Relaxed structures: R-3m Ti5Al2C3(0001) on P21/m HfSe3(001)

10 cells of Ti5Al2C3(0001) on 4 of HfSe3(001), with [10-10] along [100]; the film is strained by +1.4% and −2.7% in the plane and +0.5% along its normal. The learned potential PET-MAD placed the film on the substrate, for up to three pairs of terminations. DFT then relaxed up to 6 Å on each side of the interface, with the rest of the substrate held and the rest of the film rigid, and the same atoms of each slab alone.

The interface (20 Al, 30 C, 24 Hf, 72 Se and 50 Ti atoms), relaxed in r2SCAN+rVV10:
196
Lattice="0 5.3766 0 -14.8921 0 0 0 0 56" pbc="T T F"
Se -13.96 5.163 7.53
Se -10.237 5.163 7.53
Se -6.514 5.163 7.53
Se -2.791 5.163 7.53
Se -13.968 2.143 7.551
Se -10.245 2.143 7.551
Se -6.521 2.143 7.551
Se -2.799 2.143 7.551
Hf -12.102 0.96 9.151
Hf -8.38 0.96 9.151
Hf -4.657 0.96 9.151
Hf -0.933 0.96 9.151
Se -12.1 3.65 10.141
Se -8.377 3.65 10.141
Se -4.654 3.65 10.141
Se -0.93 3.65 10.141
Se -13.963 0.956 11.121
Se -10.239 0.956 11.121
Se -6.516 0.956 11.121
Se -2.793 0.956 11.121
Hf -13.961 3.645 12.108
Hf -10.238 3.645 12.108
Hf -6.515 3.645 12.108
Hf -2.792 3.645 12.108
Se -12.1 2.452 13.706
Se -8.377 2.452 13.706
Se -4.654 2.452 13.706
Se -0.931 2.452 13.706
Se -12.1 4.816 13.738
Se -8.377 4.816 13.738
Se -4.654 4.816 13.738
Se -0.931 4.816 13.738
Se -13.961 1.014 16.948
Se -10.238 1.014 16.948
Se -6.515 1.014 16.948
Se -2.792 1.014 16.948
Se -13.961 3.378 16.981
Se -10.238 3.378 16.981
Se -6.515 3.378 16.981
Se -2.792 3.378 16.981
Hf -12.1 2.184 18.578
Hf -8.377 2.184 18.578
Hf -4.654 2.184 18.578
Hf -0.931 2.184 18.578
Se -12.1 4.875 19.557
Se -8.377 4.875 19.557
Se -4.654 4.875 19.557
Se -0.931 4.875 19.557
Se -13.961 2.185 20.545
Se -10.238 2.185 20.545
Se -6.515 2.185 20.545
Se -2.792 2.185 20.545
Hf -13.961 4.876 21.523
Hf -10.238 4.876 21.523
Hf -6.515 4.876 21.523
Hf -2.792 4.876 21.523
Se -12.1 3.683 23.121
Se -8.377 3.683 23.121
Se -4.654 3.683 23.121
Se -0.931 3.683 23.121
Se -12.1 0.67 23.153
Se -8.377 0.67 23.153
Se -4.654 0.67 23.153
Se -0.931 0.67 23.153
Se -13.961 2.244 26.364
Se -10.238 2.244 26.364
Se -6.515 2.244 26.364
Se -2.792 2.244 26.364
Se -13.961 4.609 26.396
Se -10.238 4.609 26.396
Se -6.515 4.609 26.396
Se -2.792 4.609 26.396
Hf -12.1 3.415 27.993
Hf -8.377 3.415 27.993
Hf -4.654 3.415 27.993
Hf -0.931 3.415 27.993
Se -4.53 0.718 28.965
Se -1.032 0.717 28.974
Se -12.037 0.72 29.082
Se -8.418 0.715 29.075
Se -13.966 3.395 29.911
Se -6.508 3.401 29.91
Se -2.791 3.319 30.022
Se -10.234 3.441 30.017
Hf -14.073 0.677 30.792
Hf -6.374 0.686 30.781
Hf -2.785 0.392 31.039
Hf -10.212 0.941 31.168
Se -4.328 1.909 32.582
Se -1.269 1.921 32.592
Se -12.828 2.013 32.635
Se -7.679 1.993 32.607
Se -8.795 4.647 32.69
Se -5.536 4.582 32.682
Se -0.083 4.594 32.676
Se -11.704 4.672 32.66
Ti -14.716 0.981 34.511
Ti -5.772 0.976 34.51
Ti -2.798 1.014 34.523
Ti -13.209 3.692 34.52
Ti -7.283 3.686 34.518
Ti -11.722 0.985 34.585
Ti -8.767 0.981 34.584
Ti -10.248 3.7 34.559
Ti -4.277 3.662 34.556
Ti -1.32 3.666 34.559
C -13.213 0.1 35.628
C -7.275 0.095 35.628
C -4.291 0.087 35.621
C -1.306 0.09 35.623
C -2.798 2.746 35.636
C -14.724 2.791 35.608
C -11.744 2.788 35.644
C -8.749 2.786 35.642
C -5.763 2.787 35.605
C -10.244 0.056 35.662
Ti -13.226 1.885 36.919
Ti -10.244 1.886 36.928
Ti -7.263 1.883 36.917
Ti -4.293 1.874 36.916
Ti -1.304 1.875 36.916
Ti -14.715 4.573 36.916
Ti -11.742 4.565 36.929
Ti -8.746 4.564 36.928
Ti -5.774 4.57 36.915
Ti -2.798 4.572 36.91
C -14.712 0.984 38.209
C -11.734 0.988 38.216
C -8.754 0.988 38.216
C -5.776 0.983 38.208
C -2.798 0.984 38.211
C -13.226 3.673 38.211
C -10.244 3.673 38.221
C -7.261 3.672 38.211
C -4.286 3.674 38.212
C -1.31 3.675 38.213
Ti -13.223 0.079 39.296
Ti -10.244 0.079 39.296
Ti -7.266 0.079 39.296
Ti -4.287 0.079 39.296
Ti -1.309 0.079 39.296
Ti -14.712 2.767 39.296
Ti -11.733 2.767 39.296
Ti -8.755 2.767 39.296
Ti -5.776 2.767 39.296
Ti -2.798 2.767 39.296
Al -13.222 1.863 41.588
Al -10.244 1.863 41.588
Al -7.266 1.863 41.588
Al -4.287 1.863 41.588
Al -1.309 1.863 41.588
Al -14.712 4.551 41.588
Al -11.733 4.551 41.588
Al -8.755 4.551 41.588
Al -5.776 4.551 41.588
Al -2.798 4.551 41.588
Ti -13.221 0.08 43.843
Ti -10.243 0.08 43.843
Ti -7.264 0.08 43.843
Ti -4.286 0.08 43.843
Ti -1.308 0.08 43.843
Ti -14.71 2.768 43.843
Ti -11.732 2.768 43.843
Ti -8.754 2.768 43.843
Ti -5.775 2.768 43.843
Ti -2.797 2.768 43.843
C -14.711 0.981 44.992
C -11.732 0.981 44.992
C -8.754 0.981 44.992
C -5.775 0.981 44.992
C -2.797 0.981 44.992
C -13.221 3.669 44.992
C -10.243 3.669 44.992
C -7.264 3.669 44.992
C -4.286 3.669 44.992
C -1.308 3.669 44.992
Ti -13.221 1.881 46.156
Ti -10.243 1.881 46.156
Ti -7.264 1.881 46.156
Ti -4.286 1.881 46.156
Ti -1.307 1.881 46.156
Ti -14.71 4.569 46.156
Ti -11.732 4.569 46.156
Ti -8.753 4.569 46.156
Ti -5.775 4.569 46.156
Ti -2.796 4.569 46.156
Al -13.217 0.111 48.394
Al -10.239 0.111 48.394
Al -7.26 0.111 48.394
Al -4.282 0.111 48.394
Al -1.304 0.111 48.394
Al -14.706 2.799 48.394
Al -11.728 2.799 48.394
Al -8.75 2.799 48.394
Al -5.771 2.799 48.394
Al -2.793 2.799 48.394

The strained slab of R-3m Ti5Al2C3(0001) alone (20 Al, 30 C and 50 Ti atoms), relaxed in r2SCAN+rVV10:
100
Lattice="0 5.3766 0 -14.8921 0 0 0 0 26.88" pbc="T T F"
Ti -14.645 0.985 6.538
Ti -11.666 0.985 6.538
Ti -8.688 0.985 6.538
Ti -5.709 0.985 6.538
Ti -2.731 0.985 6.538
Ti -13.155 3.673 6.538
Ti -10.177 3.673 6.538
Ti -7.199 3.673 6.538
Ti -4.22 3.673 6.538
Ti -1.242 3.673 6.538
C -13.155 0.076 7.576
C -10.177 0.077 7.576
C -7.199 0.076 7.576
C -4.22 0.076 7.576
C -1.242 0.076 7.576
C -14.645 2.765 7.576
C -11.666 2.765 7.576
C -8.688 2.765 7.576
C -5.71 2.765 7.576
C -2.731 2.765 7.576
Ti -13.155 1.87 8.904
Ti -10.177 1.87 8.904
Ti -7.199 1.87 8.904
Ti -4.22 1.87 8.904
Ti -1.242 1.87 8.904
Ti -14.645 4.559 8.904
Ti -11.666 4.558 8.904
Ti -8.688 4.558 8.904
Ti -5.709 4.559 8.904
Ti -2.731 4.559 8.904
C -14.645 0.975 10.188
C -11.666 0.975 10.188
C -8.688 0.975 10.188
C -5.709 0.975 10.188
C -2.731 0.975 10.188
C -13.155 3.663 10.188
C -10.177 3.663 10.188
C -7.199 3.663 10.188
C -4.22 3.663 10.188
C -1.242 3.663 10.188
Ti -13.155 0.067 11.269
Ti -10.177 0.067 11.269
Ti -7.199 0.067 11.269
Ti -4.22 0.067 11.269
Ti -1.242 0.067 11.269
Ti -14.645 2.756 11.269
Ti -11.666 2.756 11.269
Ti -8.688 2.756 11.269
Ti -5.709 2.756 11.269
Ti -2.731 2.756 11.269
Al -13.155 1.852 13.561
Al -10.177 1.852 13.561
Al -7.199 1.852 13.561
Al -4.22 1.852 13.561
Al -1.242 1.852 13.561
Al -14.645 4.54 13.561
Al -11.666 4.54 13.561
Al -8.688 4.54 13.561
Al -5.709 4.54 13.561
Al -2.731 4.54 13.561
Ti -13.154 0.069 15.816
Ti -10.176 0.069 15.816
Ti -7.197 0.069 15.816
Ti -4.219 0.069 15.816
Ti -1.24 0.069 15.816
Ti -14.643 2.757 15.816
Ti -11.665 2.757 15.816
Ti -8.687 2.757 15.816
Ti -5.708 2.757 15.816
Ti -2.73 2.757 15.816
C -14.644 0.969 16.964
C -11.665 0.969 16.964
C -8.687 0.969 16.964
C -5.708 0.969 16.964
C -2.73 0.969 16.964
C -13.154 3.658 16.964
C -10.176 3.658 16.964
C -7.197 3.658 16.964
C -4.219 3.658 16.964
C -1.241 3.658 16.964
Ti -13.154 1.87 18.129
Ti -10.176 1.87 18.129
Ti -7.197 1.87 18.129
Ti -4.219 1.87 18.129
Ti -1.24 1.87 18.129
Ti -14.643 4.558 18.129
Ti -11.665 4.558 18.129
Ti -8.686 4.558 18.129
Ti -5.708 4.558 18.129
Ti -2.729 4.558 18.129
Al -13.15 0.099 20.367
Al -10.172 0.099 20.367
Al -7.193 0.099 20.367
Al -4.215 0.099 20.367
Al -1.236 0.099 20.367
Al -14.639 2.788 20.367
Al -11.661 2.788 20.367
Al -8.683 2.788 20.367
Al -5.704 2.788 20.367
Al -2.726 2.788 20.367
